Relaxed surfaces of TeMgO4 (P21/c)

Miller indices refer to the conventional cell with roughly a = 6.1 Å, b = 4.7 Å, c = 5.6 Å, beta = 123.4°. A slab's termination, or an adsorbate's site, needn't be the most stable one. Unless it was free, the lattice is the bulk crystal's, which may come from another functional.

A (12-2) slab (24 Mg, 96 O and 24 Te atoms), relaxed in r2SCAN+rVV10 with the first 56 atoms held:
144
Lattice="10.3407 0 0 -1.348 14.4249 0 0 0 24.987" pbc="T T F"
O 1.307 0.172 10.564
O 0.633 7.385 10.564
Mg 7.25 1.654 10.716
Mg 6.913 5.26 10.716
Mg 6.576 8.866 10.716
Mg 6.239 12.472 10.716
O 2.852 3.135 10.868
O 2.178 10.347 10.868
O 5.804 6.967 11.058
O 5.13 14.179 11.058
O 9.071 1.008 11.516
O 5.092 4.579 11.486
O 8.397 8.22 11.516
O 4.418 11.791 11.486
Te 4.496 2.706 11.605
Te 4.159 6.312 11.605
Te 3.822 9.918 11.605
Te 3.485 13.524 11.605
O 3.901 0.833 11.723
O -0.078 4.404 11.693
O 3.227 8.045 11.723
O -0.752 11.616 11.693
O 2.515 5.657 12.151
O 1.841 12.869 12.151
O 6.141 2.276 12.341
O 5.467 9.489 12.341
Mg 2.08 0.151 12.494
Mg 1.743 3.758 12.494
Mg 1.406 7.364 12.494
Mg 1.069 10.97 12.494
O 7.685 5.239 12.646
O 7.011 12.451 12.646
O 0.97 1.858 12.836
O 0.296 9.071 12.836
O 3.564 3.112 13.294
O -0.415 6.683 13.264
O 2.89 10.324 13.294
O -1.089 13.895 13.264
Te 9.667 1.203 13.382
Te 9.33 4.81 13.382
Te 8.993 8.416 13.382
Te 8.656 12.022 13.382
O 8.734 2.937 13.501
O 4.755 6.508 13.471
O 8.06 10.149 13.501
O 4.081 13.72 13.471
O 8.022 0.549 13.929
O 7.348 7.761 13.929
O 0.633 4.38 14.119
O -0.041 11.593 14.119
Mg 6.913 2.255 14.271
Mg 6.576 5.862 14.271
Mg 6.239 9.468 14.271
Mg 5.902 13.074 14.271
O 2.852 0.13 14.423
O 2.178 7.343 14.423
O 6.104 2.798 7.089
O 5.43 10.011 7.089
O 2.939 6.043 7.154
O 2.265 13.256 7.154
O 5.671 0.402 7.917
O 9.192 4.038 7.935
O 4.997 7.615 7.917
O 8.519 11.251 7.935
Mg 7.877 2.69 7.965
Mg 7.203 9.902 7.965
O 0.477 0.344 8.107
Te 4.766 2.089 8.1
O -0.197 7.556 8.107
Te 4.092 9.302 8.1
O 3.811 3.806 8.178
Te 4.411 5.752 8.171
O 3.137 11.018 8.178
Te 3.737 12.965 8.171
O 3.049 1.447 8.305
O 2.375 8.66 8.305
O 6.079 5.248 8.642
O 5.405 12.46 8.642
Mg 1.523 6.745 8.729
Mg 0.849 13.958 8.729
O 8.317 1.12 9.076
Mg 2.034 3.14 9.072
O 7.643 8.332 9.076
Mg 1.36 10.352 9.072
O 1.032 4.874 9.248
O 0.358 12.087 9.248
Te 10.034 0.642 9.742
Te 9.647 4.288 9.709
Te 9.36 7.854 9.742
Te 8.973 11.5 9.709
O 0.253 2.542 9.789
O 3.468 6.178 9.755
O -0.421 9.755 9.789
O 2.794 13.391 9.755
O 5.43 2.292 9.872
O 4.756 9.504 9.872
O 8.7 5.986 9.987
O 8.026 13.199 9.987
O 7.941 3.56 10.233
O 7.267 10.772 10.233
O 5.885 3.955 14.753
O 5.211 11.168 14.753
O 5.125 1.529 14.999
O 4.451 8.741 14.999
O 8.396 5.224 15.115
O 7.722 12.436 15.115
O 0.017 1.336 15.233
O 3.232 4.973 15.198
Te 3.792 6.874 15.245
O -0.656 8.549 15.233
O 2.558 12.186 15.198
Te 3.118 14.086 15.245
Te 4.179 3.227 15.278
Te 3.505 10.44 15.278
O 2.454 2.641 15.739
O 1.78 9.853 15.739
Mg 1.451 4.375 15.915
O 5.51 6.396 15.911
Mg 0.777 11.588 15.915
O 4.836 13.608 15.911
Mg 1.962 0.77 16.257
O 7.747 2.267 16.346
Mg 1.288 7.982 16.257
O 7.073 9.48 16.346
O 0.437 6.068 16.681
O -0.237 13.28 16.681
Te 9.415 1.763 16.816
O -0.326 3.709 16.808
Te 8.742 8.976 16.816
O -1 10.922 16.808
Te 9.06 5.426 16.887
O 3.008 7.172 16.88
Te 8.386 12.639 16.887
O 2.334 14.384 16.88
Mg 5.948 4.827 17.024
Mg 5.274 12.04 17.024
O 4.634 3.477 17.052
O 8.155 7.113 17.07
O 3.96 10.689 17.052
O 7.481 14.325 17.07
O 0.547 1.472 17.833
O -0.127 8.685 17.833
O 7.722 4.717 17.898
O 7.048 11.929 17.898

A (210) slab (20 Mg, 80 O and 20 Te atoms), relaxed in r2SCAN+rVV10:
120
Lattice="11.1002 0 0 3.4029 10.631 0 0 0 25.5561" pbc="T T F"
Te 10.489 4.669 7.374
O 3.276 6.442 7.493
O 1.584 3.35 7.789
O 9.097 5.855 7.818
O 1.348 0.706 8.049
Mg 4.653 7.528 8.049
O 3.995 0.64 8.135
O 9.569 0.754 8.128
O 6.918 0.87 8.085
O 7.366 3.585 8.089
O 11.716 5.844 8.131
O 6.514 6.94 8.13
Mg 13.024 7.554 8.12
O 3.33 9.093 8.281
O 8.946 9.21 8.253
O 4.056 3.346 8.448
Mg 2.729 4.911 8.432
Mg 9.872 7.541 8.445
Te 2.707 2.032 8.502
O 6.413 8.357 8.549
Te 8.267 2.092 8.614
O 9.957 3.314 8.647
O 11.562 8.636 8.684
Mg 7.465 5.351 9.237
Te 11.075 0.036 9.266
Te 5.513 0.078 9.263
O 4.742 7.342 10.224
O 2.794 2.066 10.327
O 13.046 7.268 10.324
O 11.192 1.495 10.407
O 5.617 1.57 10.372
O 8.42 2.11 10.424
O 3.409 5.074 10.411
O 10.217 7.382 10.416
O 4.941 10.042 10.411
Mg 4.528 3.307 10.459
O 7.509 7.086 10.523
Te 6.222 8.568 10.531
O 8.949 5.035 10.649
Te 11.675 8.69 10.553
O 7.669 9.885 10.606
O 13.176 9.965 10.611
O 10.412 10.155 10.564
Mg 10.08 3.255 10.692
O 6.22 4.412 10.907
O 11.672 4.382 10.968
Te 3.391 6.577 11.49
Mg 1.679 1.143 11.68
Te 8.971 6.551 11.715
Mg 7.201 1.23 11.767
O 6.258 8.684 12.367
O 11.8 8.713 12.398
O 3.495 8.116 12.533
O 4.659 3.259 12.564
O 4.933 6.042 12.663
O 9.002 8.126 12.694
O 1.869 2.962 12.756
O 10.19 3.232 12.757
Te 6.178 4.516 12.778
Te 11.728 4.516 12.778
O 2.166 5.8 12.799
O 10.487 6.069 12.8
Mg 7.879 9.831 12.778
Mg 13.43 9.831 12.778
O 3.354 0.906 12.862
O 7.423 2.99 12.893
O 8.861 0.915 13.023
O 7.696 5.773 12.993
O 0.556 0.319 13.158
O 6.098 0.348 13.189
Te 3.385 2.48 13.841
Mg 5.155 7.802 13.789
Mg 10.677 7.888 13.876
Te 8.965 2.455 14.066
O 6.136 4.619 14.649
O 11.784 4.65 14.588
O 3.407 3.997 14.907
Mg 2.276 5.776 14.864
O 13.683 9.698 14.945
Te 0.681 0.342 15.003
Te 6.134 0.464 15.026
O 4.847 1.946 15.033
O 5.347 9.508 14.992
O 8.09 9.778 14.95
O 2.139 1.65 15.14
O 8.947 3.958 15.145
Mg 7.828 5.725 15.097
O 3.936 6.921 15.132
O 12.264 7.536 15.149
O 10.817 9.62 15.145
O 10.41 1.764 15.232
O 9.562 6.966 15.23
O 6.738 7.462 15.184
O 7.614 1.69 15.332
Mg 4.891 3.681 16.319
Te 6.843 8.953 16.293
Te 12.382 8.996 16.29
O 0.793 0.396 16.872
O 2.399 5.718 16.909
Te 4.089 6.939 16.942
O 5.943 0.674 17.007
Mg 2.484 1.49 17.111
Mg 9.627 4.12 17.125
O 8.3 5.686 17.108
Te 9.648 6.999 17.054
O 6.813 10.453 17.303
O 12.429 10.57 17.275
Mg 10.432 1.478 17.436
O 5.842 2.092 17.426
O 11.74 3.188 17.425
O 2.787 8.277 17.428
O 8.361 8.392 17.422
Mg 7.703 1.504 17.507
O 4.99 5.446 17.467
O 5.437 8.162 17.472
O 11.008 8.326 17.507
O 3.259 3.176 17.738
O 10.772 5.682 17.767
O 9.08 2.589 18.064
Te 1.867 4.362 18.182
